Relaxed structures from a DFT study of an O vacancy in amorphous In-Zn oxide (In:Zn = 2:1)

They can include metastable forms and reference structures, such as a clean host or a free molecule. Learned potentials proposed many of the starting structures, and made any amorphous part.

A periodic cell (In48O95Zn24, charge +2), relaxed in r2SCAN:
167
Lattice="13.0295 0 0 0 13.0295 0 0 0 13.0295" pbc="T T T"
O 0.449 11.877 0.109
O 0.235 2.354 0.181
In 8.976 6.337 0.177
O 10.959 5.356 0.335
O 9.456 2.577 0.357
O 6.83 6.316 0.573
O 0.38 6.699 0.609
In 2.213 2.29 0.73
Zn 1.721 5.27 0.752
In 7.663 1.534 0.929
O 10.064 8.066 0.865
O 4.28 1.971 1.027
O 3.202 6.606 0.97
In 12.381 10.408 1.071
Zn 2.124 11.909 1.124
In 12.539 0.597 1.189
O 5.224 10.198 1.17
Zn 4.719 0.044 1.354
In 1.722 8.248 1.426
In 6.421 8.36 1.365
O 7.916 10.07 1.523
O 6.627 12.702 1.53
In 6.912 4.52 1.627
In 10.69 3.741 1.679
In 11.688 6.807 1.796
O 1.591 0.635 1.933
O 2.32 3.985 2.044
O 8.892 5.023 2.171
O 2.172 10.27 2.239
O 11.585 11.956 2.199
O 12.711 8.769 2.268
O 11.634 2.041 2.465
O 6.668 2.559 2.504
Zn 9.279 8.984 2.561
Zn 4.633 2.926 2.659
O 8.62 0.498 2.857
O 5.293 4.825 2.93
In 3.828 6.387 2.921
In 4.313 10.293 3.043
O 11.768 4.987 3.058
O 7.786 7.762 3.055
O 5.043 8.094 3.093
O 4.146 12.416 3.068
In 7.704 11.582 3.199
O 1.986 7.326 3.407
O 10.504 7.588 3.443
Zn 2.666 0.509 3.6
In 10.338 1.179 3.727
O 3.406 2.305 4.05
Zn 2.213 3.846 3.961
In 9.02 6.164 3.973
O 9.481 10.511 3.99
Zn 11.302 11.349 4.01
Zn 1.588 10.742 4.116
In 7.338 1.723 4.282
O 6.2 10.424 4.262
In 12.075 8.519 4.389
O 9.17 2.689 4.595
In 6.495 8.244 4.69
O 3.549 5.43 4.832
O 3.312 10.169 4.876
O 12.871 10.363 4.88
O 1.57 12.58 4.858
O 11.336 0.003 5.048
In 12.078 4.775 5.119
In 5.538 4.889 5.12
O 7.223 6.102 5.178
O 7.138 12.855 5.178
In 1.807 6.577 5.355
O 12.748 6.849 5.436
O 6.038 2.898 5.477
O 1.182 4.444 5.493
Zn 5.392 11.737 5.506
Zn 0.095 0.485 5.655
Zn 4.332 1.862 5.663
O 10.112 5.506 5.658
Zn 9.277 9.824 5.888
O 11.011 9.016 6.215
O 4.26 0.046 6.252
O 7.871 8.544 6.271
In 9.545 3.343 6.523
O 5.175 8.007 6.619
Zn 2.514 12.295 6.559
O 1.121 1.708 6.725
O 11.594 3.356 6.668
In 3.556 9.358 6.732
Zn 10.696 12.631 6.892
O 2.445 7.485 7.134
In 11.26 7.09 7.153
In 12.793 10.21 7.186
O 9.224 11.33 7.217
In 7.759 12.944 7.201
O 9.485 1.178 7.254
In 2.053 3.521 7.308
O 5.591 5.316 7.267
In 7.667 6.202 7.328
O 1.91 10.509 7.324
O 12.553 12.318 7.373
O 3.971 2.681 7.46
Zn 6.539 9.259 7.458
O 5.188 10.731 7.453
O 8.03 4.122 7.602
In 6.078 3.317 7.828
O 6.403 1.276 7.957
O 12.61 5.658 8.028
In 4.218 6.617 8.141
Zn 4.364 0.782 8.17
O 9.503 6.684 8.154
O 12.686 8.367 8.171
Zn 1.066 6.83 8.535
In 0.68 0.815 8.575
O 2.567 12.905 8.597
In 12.181 3.796 8.704
O 2.716 5.189 8.651
Zn 10.161 1.07 9.066
O 7.113 9.581 9.24
Zn 2.031 10.948 9.234
O 11.924 1.753 9.253
O 1.169 3.059 9.254
O 7.515 12.314 9.273
In 9.003 10.8 9.39
In 5.548 11.271 9.547
O 6.98 6.498 9.613
O 0.192 10.588 9.731
O 4.209 7.866 9.822
O 10.493 12.301 9.941
O 4.966 0.284 10.046
O 6.12 3.157 9.953
O 10.097 9.157 9.97
In 9.249 6.976 10.137
In 6.926 1.224 10.164
In 12.294 8.722 10.25
O 9.039 1.879 10.442
O 0.911 7.285 10.45
O 3.501 10.939 10.414
In 2.667 4.102 10.495
O 0.903 0.395 10.716
In 6.299 8.292 10.694
O 11.596 3.938 10.834
Zn 2.601 8.032 10.923
In 3.071 0.129 10.981
In 6.701 4.811 11.017
O 11.167 7.091 11.069
In 12.438 11.88 11.178
In 12.698 2.129 11.274
O 8.754 5.146 11.408
O 4.528 4.867 11.539
O 5.962 10.509 11.477
O 3.13 2.274 11.607
Zn 9.698 3.423 11.555
In 9.515 0.137 11.683
In 12.554 5.742 11.776
O 8.229 7.931 11.768
O 8.892 11.144 11.947
O 1.333 4.675 11.957
O 7.449 0.432 12.145
O 11.781 9.974 12.143
In 9.79 9.295 12.174
O 11.462 0.502 12.26
Zn 4.839 2.924 12.363
In 4.064 10.172 12.418
O 5.25 8.144 12.491
Zn 4.531 6.411 12.637
O 2.333 9.025 12.557
O 6.65 3.401 12.844
O 3.579 12.299 12.896
In 7.063 11.347 13.015

A periodic cell (In48O95Zn24, charge +2), relaxed in HSE06:
167
Lattice="13.0295 0 0 0 13.0295 0 0 0 13.0295" pbc="T T T"
O 0.256 2.329 0.147
O 0.445 11.872 0.116
In 8.98 6.355 0.167
O 10.937 5.365 0.348
O 9.429 2.606 0.388
O 6.894 6.347 0.635
O 0.366 6.699 0.616
In 2.211 2.276 0.734
Zn 1.711 5.27 0.756
In 7.657 1.539 0.925
O 10.057 8.076 0.853
O 4.274 1.98 1.018
O 3.203 6.595 0.989
In 12.383 10.406 1.07
Zn 2.128 11.909 1.141
In 12.538 0.598 1.175
O 5.2 10.169 1.176
Zn 4.72 0.046 1.318
In 1.722 8.237 1.431
In 6.419 8.361 1.384
O 7.881 10.065 1.54
O 6.626 12.701 1.516
In 6.933 4.529 1.64
In 10.662 3.76 1.707
In 11.68 6.805 1.792
O 1.568 0.642 1.928
O 2.298 3.964 2.031
O 8.893 5.011 2.229
O 2.161 10.247 2.237
O 11.599 11.956 2.188
O 12.707 8.77 2.26
O 11.595 2.032 2.427
O 6.684 2.555 2.505
Zn 9.275 8.982 2.557
Zn 4.646 2.926 2.653
O 8.607 0.478 2.871
O 5.309 4.828 2.929
In 3.851 6.396 2.928
In 4.308 10.299 3.044
O 4.071 12.393 2.986
O 11.785 4.98 3.062
O 7.793 7.777 3.096
O 5.059 8.092 3.112
In 7.699 11.574 3.192
O 2.003 7.31 3.406
O 10.515 7.576 3.426
Zn 2.65 0.513 3.594
In 10.334 1.157 3.701
O 3.416 2.298 4.043
Zn 2.224 3.839 3.954
In 9.011 6.189 3.991
O 9.481 10.522 3.971
Zn 11.307 11.349 3.997
Zn 1.595 10.728 4.116
In 7.347 1.72 4.283
O 6.19 10.45 4.25
In 12.074 8.498 4.382
O 9.184 2.641 4.614
In 6.496 8.264 4.7
O 3.569 5.431 4.821
O 3.318 10.147 4.875
O 12.868 10.337 4.873
O 1.575 12.567 4.863
O 11.339 0.009 5.031
In 12.082 4.795 5.12
In 5.551 4.894 5.124
O 7.219 6.117 5.209
O 7.146 12.873 5.211
In 1.818 6.561 5.343
O 12.764 6.849 5.436
O 6.049 2.907 5.462
O 1.195 4.444 5.499
O 10.12 5.522 5.649
Zn 5.428 11.723 5.562
Zn 0.104 0.472 5.655
Zn 4.352 1.86 5.656
Zn 9.274 9.838 5.873
O 4.266 0.044 6.247
O 10.997 8.995 6.179
O 7.842 8.603 6.259
In 9.561 3.331 6.516
O 5.159 8.002 6.641
Zn 2.528 12.28 6.558
O 1.106 1.714 6.736
O 11.592 3.403 6.68
In 3.552 9.345 6.727
Zn 10.704 12.638 6.877
In 11.232 7.098 7.145
O 2.439 7.467 7.12
In 12.805 10.208 7.144
O 9.231 11.34 7.219
In 7.786 12.967 7.215
O 9.509 1.181 7.273
In 2.07 3.507 7.309
O 5.592 5.303 7.279
In 7.655 6.163 7.349
O 1.914 10.49 7.323
O 3.983 2.675 7.447
O 12.558 12.299 7.367
Zn 6.521 9.25 7.482
O 5.173 10.727 7.469
O 8.036 4.099 7.574
In 6.082 3.308 7.83
O 6.419 1.279 7.967
O 12.56 5.689 8.059
In 4.205 6.603 8.142
O 9.468 6.723 8.147
Zn 4.368 0.776 8.162
O 12.644 8.405 8.152
Zn 1.028 6.869 8.506
In 0.681 0.817 8.572
O 2.741 5.157 8.647
O 2.558 12.908 8.593
In 12.198 3.81 8.71
Zn 10.173 1.073 9.091
O 11.938 1.764 9.246
O 1.168 3.073 9.237
Zn 2.025 10.961 9.231
O 7.099 9.585 9.262
O 7.519 12.307 9.272
In 9.008 10.799 9.361
O 6.985 6.481 9.624
In 5.55 11.266 9.565
O 4.218 7.84 9.821
O 0.203 10.589 9.772
O 6.159 3.153 9.948
O 10.482 12.29 9.949
O 4.967 0.278 10.038
O 10.095 9.175 9.975
In 9.257 6.966 10.135
In 6.929 1.215 10.165
In 12.286 8.737 10.237
O 0.907 7.333 10.412
O 3.508 10.936 10.408
O 9.042 1.865 10.46
In 2.649 4.106 10.494
O 0.903 0.391 10.704
In 6.308 8.273 10.693
O 11.607 3.928 10.838
Zn 2.594 8.055 10.902
In 3.073 0.132 10.975
In 6.703 4.803 11.016
O 11.177 7.09 11.044
In 12.448 11.874 11.196
In 12.682 2.108 11.265
O 8.749 5.15 11.411
O 4.531 4.876 11.527
O 5.959 10.524 11.497
O 3.12 2.283 11.597
Zn 9.687 3.42 11.573
In 9.511 0.114 11.677
O 8.252 7.928 11.743
In 12.537 5.742 11.781
O 1.331 4.727 11.937
O 8.904 11.149 12.012
O 7.459 0.443 12.148
In 9.794 9.299 12.16
O 11.774 9.977 12.155
O 11.453 0.495 12.251
Zn 4.822 2.957 12.37
In 4.071 10.175 12.418
O 5.287 8.126 12.487
Zn 4.492 6.427 12.62
O 2.375 8.998 12.572
O 6.637 3.44 12.859
O 3.561 12.295 12.876
In 7.067 11.342 13.025

A periodic cell (In48O95Zn24, charge +2), relaxed in r2SCAN:
167
Lattice="13.0295 0 0 0 13.0295 0 0 0 13.0295" pbc="T T T"
O 6.471 6.206 0.052
O 13.007 2.395 0.34
O 11.238 5.244 0.376
O 9.691 2.118 0.474
In 6.774 8.424 0.521
O 0.525 11.552 0.533
O 0.431 6.789 0.616
In 2.115 2.355 0.767
Zn 1.838 5.396 0.765
In 7.663 1.788 0.912
O 3.321 6.74 0.913
O 10.468 8.214 0.898
O 8.341 10.075 0.853
O 4.293 1.954 1.045
O 5.306 9.86 1.192
In 12.103 10.121 1.164
Zn 4.834 0.054 1.253
In 12.525 0.399 1.335
Zn 2.315 11.821 1.301
In 11.196 3.4 1.384
In 1.774 8.289 1.42
In 6.899 4.776 1.491
O 6.817 12.806 1.633
O 8.879 5.223 1.806
O 1.584 0.644 1.865
In 11.806 6.745 1.928
O 2.258 4.014 2.023
O 11.254 11.814 1.952
O 7.586 7.873 2.409
Zn 9.265 8.892 2.433
O 2.366 10.084 2.387
O 12.803 8.723 2.465
O 6.803 2.683 2.563
O 11.755 1.862 2.672
Zn 4.797 2.879 2.663
O 3.969 12.258 2.748
O 5.309 4.868 2.815
In 3.906 6.464 2.896
O 11.489 4.872 3.087
In 4.445 10.14 3.065
O 1.932 7.091 3.257
In 7.587 11.864 3.431
Zn 2.667 0.478 3.546
O 8.995 0.486 3.498
O 10.408 7.501 3.491
Zn 10.441 11.911 3.635
Zn 2.401 3.824 3.937
In 9.346 5.626 3.858
O 4.771 8.081 3.87
O 9.197 10.415 3.934
O 3.495 2.208 3.981
Zn 1.676 10.601 4.127
O 6.262 10.454 4.2
In 10.591 1.719 4.343
In 6.801 8.264 4.269
In 7.478 1.9 4.38
In 12.049 8.515 4.445
O 9.066 3.261 4.529
O 1.505 12.471 4.719
O 3.584 5.35 4.757
O 7.408 6.162 4.851
In 5.66 4.993 4.991
O 11.35 12.885 5.044
O 6.859 0.017 5.138
In 12.206 4.656 5.096
O 3.598 10.531 5.105
In 1.767 6.46 5.217
O 12.727 6.722 5.33
O 0.589 9.578 5.283
O 5.993 2.991 5.438
O 1.259 4.281 5.469
Zn 5.27 11.753 5.551
Zn 0.077 0.308 5.702
Zn 4.381 1.901 5.672
O 10.29 5.519 5.777
O 11.513 2.86 5.882
Zn 9.257 9.766 5.907
O 7.686 8.526 6.186
O 11.015 9.035 6.198
O 4.115 0.134 6.329
Zn 2.527 12.145 6.386
In 9.598 3.641 6.605
In 3.346 9.174 6.601
O 1.148 1.427 6.859
Zn 10.649 12.492 6.861
O 9.404 1.053 7.012
O 2.347 7.366 7
O 5.521 5.526 7.087
In 11.221 7.001 7.11
In 7.591 6.444 7.197
In 12.941 10.051 7.23
In 7.596 12.878 7.191
In 1.993 3.326 7.309
O 7.836 4.379 7.273
Zn 6.579 9.558 7.347
O 9.175 11.231 7.286
O 5.97 11.379 7.395
O 3.981 2.725 7.5
O 2.033 10.553 7.458
O 12.504 12.112 7.465
O 4.959 8.397 7.66
In 6.06 3.456 7.784
O 12.61 5.415 7.777
O 6.421 1.404 7.982
In 3.975 6.444 8.078
O 9.395 6.969 8.107
Zn 4.389 0.809 8.202
O 12.611 8.238 8.244
Zn 0.936 6.637 8.527
O 10.252 3.588 8.573
O 2.459 5.066 8.577
In 0.703 0.521 8.711
Zn 10.09 1.566 8.724
In 12.289 3.674 8.82
O 2.689 12.819 8.986
O 1.19 2.868 9.344
O 7.066 9.654 9.278
O 11.937 1.433 9.358
Zn 2.351 10.81 9.367
In 8.872 10.807 9.444
O 7.7 12.52 9.355
O 6.888 6.665 9.576
In 5.76 11.47 9.635
O 6.338 3.387 9.895
In 5.535 8.343 9.947
O 0.481 10.434 9.934
O 3.732 7.209 9.999
O 5.05 0.429 10.118
In 9.01 7.213 10.104
O 10.037 9.234 10.053
O 4.03 10.238 10.09
In 7.012 1.411 10.156
In 12.18 8.651 10.312
O 9.15 1.894 10.391
Zn 9.772 3.798 10.517
In 2.628 4.14 10.52
O 0.72 7.13 10.466
O 11.784 3.88 10.896
O 1.02 0.347 10.966
In 3.169 0.349 11.07
In 6.658 5.029 11.127
O 11.001 6.995 11.125
Zn 2.338 7.965 11.081
In 12.716 1.993 11.345
O 8.781 5.242 11.258
O 4.437 4.797 11.534
O 6.058 10.956 11.641
O 9.217 11.523 11.566
In 12.979 11.635 11.555
O 3.039 2.351 11.746
In 12.602 5.743 11.779
In 9.687 0.585 11.932
O 5.269 8.287 12.005
O 1.365 4.659 12.052
O 8.378 7.927 12.058
O 11.821 9.91 12.121
O 11.686 0.233 12.226
O 7.521 0.656 12.181
In 9.727 9.543 12.283
In 4.229 10.165 12.384
Zn 4.796 3.056 12.486
Zn 4.528 6.534 12.459
O 2.346 9.152 12.545
O 3.591 12.23 12.813
O 6.676 3.418 12.869
In 7.396 11.67 12.924
In 9.458 6.33 13.004

A periodic cell (In48O95Zn24, charge +2), relaxed in HSE06:
167
Lattice="13.0295 0 0 0 13.0295 0 0 0 13.0295" pbc="T T T"
O 6.487 6.199 0.054
O 13.016 2.391 0.327
O 11.213 5.241 0.361
O 9.681 2.119 0.47
In 6.778 8.434 0.519
O 0.534 11.574 0.51
O 0.424 6.777 0.636
In 2.119 2.336 0.774
Zn 1.83 5.381 0.767
O 8.338 10.067 0.82
In 7.663 1.788 0.907
O 3.325 6.709 0.935
O 10.428 8.157 0.884
O 4.292 1.948 1.04
Zn 4.837 0.039 1.237
O 5.288 9.836 1.192
In 12.152 10.152 1.167
In 12.529 0.413 1.332
Zn 2.321 11.814 1.292
In 11.199 3.402 1.36
In 1.781 8.263 1.433
In 6.89 4.77 1.492
O 6.829 12.79 1.621
O 8.85 5.242 1.824
O 1.574 0.643 1.866
In 11.781 6.75 1.902
O 2.237 3.988 2.019
O 11.307 11.819 1.975
O 7.57 7.906 2.415
O 12.78 8.721 2.448
Zn 9.262 8.889 2.423
O 2.357 10.066 2.389
O 11.733 1.872 2.647
O 6.809 2.658 2.564
Zn 4.806 2.864 2.662
O 3.951 12.241 2.722
O 5.319 4.863 2.823
In 3.919 6.463 2.908
O 11.483 4.88 3.066
In 4.439 10.136 3.058
O 1.955 7.092 3.274
In 7.582 11.876 3.438
Zn 2.668 0.471 3.541
O 8.994 0.485 3.501
O 10.413 7.499 3.481
Zn 10.437 11.93 3.63
Zn 2.41 3.812 3.936
In 9.346 5.645 3.855
O 4.783 8.082 3.852
O 9.187 10.435 3.925
O 3.504 2.199 3.984
Zn 1.679 10.595 4.132
O 6.248 10.473 4.185
In 10.593 1.73 4.328
In 6.793 8.273 4.269
In 7.486 1.899 4.384
In 12.052 8.485 4.438
O 9.064 3.243 4.547
O 1.516 12.469 4.73
O 3.599 5.343 4.751
O 7.403 6.163 4.851
In 5.669 4.985 5
O 11.348 12.912 5.043
O 6.881 0.024 5.15
In 12.206 4.667 5.062
O 3.597 10.505 5.118
In 1.779 6.439 5.217
O 12.745 6.71 5.327
O 0.544 9.602 5.264
O 6.004 2.993 5.435
O 1.261 4.283 5.472
Zn 5.287 11.747 5.563
Zn 0.085 0.302 5.707
Zn 4.394 1.897 5.677
O 11.505 2.889 5.844
O 10.297 5.532 5.762
Zn 9.254 9.759 5.906
O 7.666 8.527 6.178
O 11.004 9 6.175
O 4.124 0.126 6.332
Zn 2.549 12.117 6.376
In 9.616 3.665 6.598
In 3.348 9.167 6.622
O 1.128 1.451 6.874
Zn 10.644 12.486 6.854
O 9.404 1.026 7.042
O 2.364 7.355 6.983
O 5.53 5.525 7.096
In 11.216 7.006 7.118
In 7.601 6.435 7.186
In 12.936 10.053 7.205
In 7.6 12.874 7.209
In 2.004 3.327 7.316
O 7.845 4.378 7.26
O 9.174 11.216 7.304
Zn 6.571 9.55 7.367
O 5.983 11.381 7.407
O 3.99 2.73 7.492
O 2.028 10.533 7.461
O 12.507 12.101 7.463
O 4.952 8.392 7.663
In 6.079 3.453 7.788
O 12.593 5.446 7.812
O 6.432 1.407 7.989
In 3.982 6.442 8.08
O 9.387 6.968 8.108
Zn 4.391 0.813 8.2
O 12.595 8.271 8.239
Zn 0.931 6.658 8.531
O 10.269 3.592 8.56
O 2.48 5.064 8.58
In 0.699 0.536 8.706
Zn 10.104 1.582 8.728
In 12.295 3.7 8.839
O 2.669 12.829 8.996
O 1.189 2.9 9.331
O 7.047 9.656 9.297
O 11.951 1.446 9.363
Zn 2.336 10.824 9.369
O 7.684 12.506 9.367
In 8.855 10.8 9.453
O 6.894 6.662 9.594
In 5.748 11.465 9.654
O 6.366 3.384 9.895
O 3.741 7.221 9.987
In 5.545 8.326 9.961
O 0.472 10.438 9.975
O 5.04 0.427 10.114
In 9.02 7.204 10.108
O 10.028 9.243 10.063
O 4.02 10.25 10.103
In 7.011 1.402 10.151
In 12.175 8.668 10.308
O 9.148 1.889 10.391
Zn 9.777 3.795 10.516
In 2.622 4.151 10.524
O 0.713 7.16 10.462
O 11.79 3.88 10.901
O 1.01 0.355 10.96
In 3.159 0.358 11.068
In 6.665 5.027 11.124
O 11.018 7.004 11.093
Zn 2.341 7.966 11.079
In 12.712 1.99 11.343
O 8.783 5.241 11.262
O 4.443 4.795 11.524
O 9.221 11.529 11.569
In 12.956 11.654 11.554
O 6.049 10.97 11.657
O 3.019 2.355 11.752
In 12.592 5.761 11.778
In 9.681 0.592 11.929
O 1.362 4.707 12.026
O 8.38 7.92 12.047
O 5.281 8.281 12.009
O 11.676 0.243 12.225
O 7.525 0.66 12.182
O 11.807 9.92 12.15
In 9.729 9.529 12.283
In 4.233 10.155 12.385
Zn 4.788 3.062 12.487
Zn 4.546 6.525 12.488
O 2.373 9.12 12.573
O 3.584 12.226 12.792
O 6.671 3.417 12.888
In 7.412 11.672 12.908
In 9.424 6.323 13.016

A periodic cell (In48O95Zn24, charge +2), relaxed in r2SCAN:
167
Lattice="13.0295 0 0 0 13.0295 0 0 0 13.0295" pbc="T T T"
In 6.994 11.503 0.043
O 6.707 6.115 0.235
In 8.961 6.3 0.196
O 0.325 11.589 0.214
O 0.015 2.51 0.327
O 9.565 2.695 0.388
O 10.987 5.509 0.353
O 0.377 6.793 0.584
Zn 1.773 5.376 0.675
In 2.064 2.322 0.795
O 3.257 6.728 0.809
In 7.873 1.555 1.013
O 10.427 8.51 0.956
In 12.075 10.1 1.009
Zn 2.08 11.743 1.016
O 4.165 1.985 1.09
In 6.154 8.064 1.074
O 5.495 10.178 1.073
In 12.437 0.301 1.32
In 11.267 3.539 1.308
Zn 4.709 0.119 1.367
In 1.766 8.3 1.437
In 6.842 4.475 1.524
O 6.689 12.747 1.684
O 1.53 0.528 1.786
In 11.723 6.844 1.864
O 2.203 4.07 2.018
O 8.71 5.242 2.021
O 7.758 8.231 2.348
O 2.373 10.213 2.288
O 11.536 11.646 2.261
O 12.834 8.735 2.404
O 11.724 1.878 2.499
O 6.667 2.558 2.467
Zn 9.484 8.992 2.61
Zn 4.692 2.834 2.739
In 3.808 6.325 2.791
O 5.264 4.802 2.855
O 8.755 0.777 3.03
O 11.55 4.911 2.989
O 5.065 8.046 2.997
In 4.466 10.335 2.956
O 4.109 12.432 3.02
O 1.975 7.179 3.316
Zn 2.539 0.433 3.523
In 7.65 11.979 3.464
O 10.488 7.512 3.57
O 9.144 10.516 3.828
Zn 2.35 3.862 3.939
In 9.368 5.606 3.927
In 10.438 1.644 4.031
O 3.334 2.208 3.998
Zn 10.976 11.378 4.034
Zn 1.747 10.717 4.138
In 6.847 8.398 4.217
O 6.261 10.503 4.163
In 7.377 1.992 4.345
In 12.287 8.493 4.441
O 9.042 3.255 4.474
O 1.313 12.54 4.735
O 3.58 5.45 4.769
O 7.366 6.269 4.79
In 12.243 4.533 4.946
O 3.632 10.432 4.936
In 5.626 5.056 5.038
O 11.166 13.003 5.024
O 6.995 0.083 5.156
In 1.78 6.519 5.303
O 0.963 9.369 5.346
O 5.87 3.027 5.366
O 12.705 6.662 5.371
O 1.267 4.343 5.486
O 11.266 9.993 5.501
Zn 5.165 11.723 5.534
Zn 12.909 0.686 5.633
O 11.593 2.664 5.582
Zn 4.29 1.911 5.66
O 10.374 5.352 5.762
Zn 9.286 9.883 5.801
O 7.775 8.622 6.116
O 4.118 0.141 6.318
In 3.005 9.258 6.495
Zn 2.302 12.621 6.482
In 9.647 3.412 6.553
O 1.255 1.49 6.78
Zn 10.63 12.711 6.924
O 7.819 4.298 6.998
In 7.686 6.39 7.007
O 2.295 7.346 7.147
In 12.895 10.313 7.101
O 9.181 11.333 7.136
O 9.347 1.179 7.158
O 5.599 5.646 7.151
In 11.322 6.701 7.171
O 4.788 8.491 7.242
In 7.573 12.906 7.228
In 2.028 3.445 7.336
Zn 6.438 9.474 7.296
O 1.966 10.832 7.365
O 5.987 11.387 7.364
O 12.496 12.386 7.389
O 4.004 2.765 7.48
In 6.075 3.48 7.779
O 12.766 5.389 7.939
O 12.162 8.492 7.869
O 6.396 1.399 8.025
O 9.412 6.897 7.991
Zn 4.394 0.855 8.22
In 4.162 6.734 8.257
O 10.229 3.694 8.489
O 2.724 5.114 8.648
Zn 1.196 6.489 8.62
In 0.628 0.748 8.704
O 2.621 0.04 8.909
Zn 9.975 1.754 8.913
In 12.158 3.784 9.089
O 7.108 9.622 9.137
In 9.027 10.745 9.163
O 1.154 2.98 9.255
Zn 2.156 11.01 9.275
O 11.874 1.595 9.418
O 7.717 12.428 9.46
O 0.308 10.466 9.643
In 5.739 11.418 9.552
O 6.958 6.585 9.794
O 6.328 3.364 9.868
In 12.087 8.678 9.986
O 9.865 9.041 9.977
In 9.157 6.822 10.05
O 5.053 0.373 10.171
In 6.954 1.379 10.227
O 3.769 7.433 10.182
O 10.536 11.853 10.189
O 0.702 7.321 10.289
O 3.738 10.831 10.289
In 2.639 4.028 10.501
O 9.061 1.815 10.58
O 11.129 6.875 10.708
In 6.534 8.424 10.736
O 0.847 0.283 10.903
In 3.097 0.203 11.028
Zn 2.189 8.24 10.977
O 11.657 3.838 11.155
In 6.624 4.904 11.211
In 12.484 11.673 11.211
O 8.754 5.14 11.424
In 12.518 1.881 11.459
O 6.171 10.546 11.454
Zn 9.663 3.432 11.552
O 4.426 4.733 11.561
In 9.493 12.977 11.592
O 2.991 2.258 11.729
In 12.528 5.825 11.783
O 1.361 4.852 11.889
O 11.845 9.73 11.947
Zn 4.081 6.579 12.017
O 8.293 7.943 12.003
In 9.775 9.392 12.095
O 7.495 0.438 12.243
O 5.171 8.177 12.28
In 4.173 10.172 12.297
O 11.404 0.321 12.409
Zn 4.754 2.929 12.484
O 2.317 9.218 12.588
O 6.638 3.259 12.801
O 9.019 11.176 12.786
O 3.626 12.231 12.882

A periodic cell (In48O95Zn24, charge +2), relaxed in HSE06:
167
Lattice="13.0295 0 0 0 13.0295 0 0 0 13.0295" pbc="T T T"
In 7 11.514 0.045
In 8.941 6.251 0.179
O 0.32 11.587 0.21
O 0.011 2.53 0.311
O 6.704 6.127 0.253
O 9.562 2.718 0.403
O 10.973 5.522 0.358
O 0.364 6.791 0.59
Zn 1.766 5.376 0.675
In 2.049 2.316 0.793
O 3.259 6.714 0.823
In 7.889 1.562 1.028
O 10.464 8.578 0.982
In 12.096 10.099 1.014
Zn 2.079 11.736 1.013
O 4.15 1.985 1.08
In 6.16 8.076 1.078
O 5.488 10.177 1.067
Zn 4.704 0.116 1.343
In 12.428 0.291 1.315
In 11.277 3.541 1.303
In 1.774 8.285 1.443
In 6.827 4.484 1.531
O 6.691 12.74 1.683
O 1.509 0.533 1.772
In 11.71 6.861 1.849
O 2.175 4.049 2.009
O 8.682 5.264 2.031
O 2.379 10.194 2.284
O 11.56 11.642 2.26
O 7.744 8.271 2.363
O 12.85 8.729 2.408
O 11.703 1.868 2.474
O 6.674 2.561 2.462
Zn 9.479 9.004 2.618
Zn 4.691 2.831 2.727
In 3.823 6.337 2.799
O 5.257 4.801 2.857
In 4.466 10.342 2.947
O 8.756 0.786 3.025
O 11.549 4.915 2.978
O 5.076 8.044 2.995
O 4.073 12.415 2.975
O 1.992 7.17 3.324
Zn 2.532 0.439 3.507
In 7.639 11.996 3.471
O 10.496 7.507 3.554
O 9.131 10.545 3.831
Zn 2.351 3.856 3.933
In 9.372 5.618 3.914
In 10.446 1.656 4.022
O 3.341 2.205 3.999
Zn 10.963 11.394 4.026
Zn 1.764 10.696 4.139
In 6.837 8.413 4.218
O 6.251 10.519 4.155
In 7.386 2.001 4.337
In 12.293 8.487 4.434
O 9.044 3.245 4.476
O 1.338 12.526 4.735
O 3.585 5.448 4.763
O 7.354 6.264 4.79
In 12.234 4.554 4.936
O 3.643 10.396 4.94
In 5.618 5.051 5.046
O 11.171 13.022 5.018
O 7.025 0.102 5.16
In 1.779 6.5 5.297
O 5.88 3.031 5.352
O 12.706 6.664 5.373
O 0.952 9.368 5.351
O 1.261 4.34 5.486
O 11.266 9.984 5.473
Zn 12.932 0.633 5.634
O 11.574 2.702 5.557
Zn 5.165 11.687 5.563
Zn 4.311 1.897 5.655
O 10.36 5.377 5.75
Zn 9.278 9.898 5.798
O 7.758 8.624 6.104
O 4.127 0.128 6.321
In 9.656 3.413 6.54
In 3.001 9.247 6.503
Zn 2.313 12.604 6.488
O 1.251 1.48 6.794
Zn 10.627 12.706 6.913
O 7.825 4.28 6.999
In 7.707 6.36 6.972
O 2.3 7.333 7.124
In 12.894 10.303 7.083
O 9.349 1.17 7.166
O 5.614 5.649 7.163
In 11.313 6.708 7.177
O 9.182 11.327 7.156
In 7.577 12.906 7.232
In 2.04 3.428 7.331
O 4.768 8.492 7.275
Zn 6.435 9.452 7.329
O 1.963 10.811 7.368
O 6.007 11.381 7.379
O 12.501 12.367 7.383
O 4.014 2.764 7.466
In 6.088 3.47 7.782
O 12.115 8.519 7.867
O 6.403 1.396 8.027
O 12.736 5.413 7.967
O 9.399 6.875 7.996
Zn 4.4 0.854 8.218
In 4.157 6.728 8.262
O 10.256 3.681 8.46
O 2.725 5.101 8.635
Zn 1.2 6.483 8.619
In 0.626 0.748 8.706
O 2.614 0.041 8.927
Zn 9.986 1.76 8.913
In 12.165 3.785 9.089
O 1.156 2.996 9.236
O 7.111 9.627 9.166
In 9.027 10.753 9.179
Zn 2.159 11.014 9.278
O 11.891 1.601 9.421
O 7.71 12.425 9.465
In 5.743 11.413 9.564
O 0.315 10.464 9.669
O 6.351 3.354 9.864
O 6.972 6.598 9.857
In 12.076 8.69 9.984
O 9.85 9.05 9.994
In 9.16 6.82 10.054
O 5.055 0.37 10.171
In 6.961 1.368 10.22
O 3.723 7.384 10.184
O 10.535 11.856 10.2
O 0.677 7.338 10.271
O 3.758 10.802 10.273
In 2.621 4.048 10.501
O 9.061 1.8 10.577
O 11.117 6.894 10.727
In 6.588 8.44 10.778
O 0.837 0.287 10.9
In 3.095 0.227 11.027
Zn 2.167 8.231 10.981
O 11.663 3.838 11.145
In 6.622 4.893 11.205
In 12.484 11.671 11.213
O 8.749 5.126 11.412
In 12.512 1.876 11.459
O 4.423 4.729 11.541
O 6.176 10.559 11.471
Zn 9.662 3.418 11.553
In 9.497 12.973 11.596
O 2.966 2.271 11.725
In 12.515 5.834 11.782
O 1.353 4.891 11.871
O 11.846 9.739 11.946
Zn 4.096 6.581 12.019
O 8.328 7.936 12.041
In 9.794 9.389 12.111
O 7.518 0.453 12.265
O 5.193 8.182 12.275
In 4.178 10.168 12.284
O 11.401 0.328 12.412
Zn 4.737 2.952 12.489
O 2.344 9.194 12.601
O 6.623 3.292 12.81
O 9.005 11.168 12.757
O 3.611 12.227 12.853
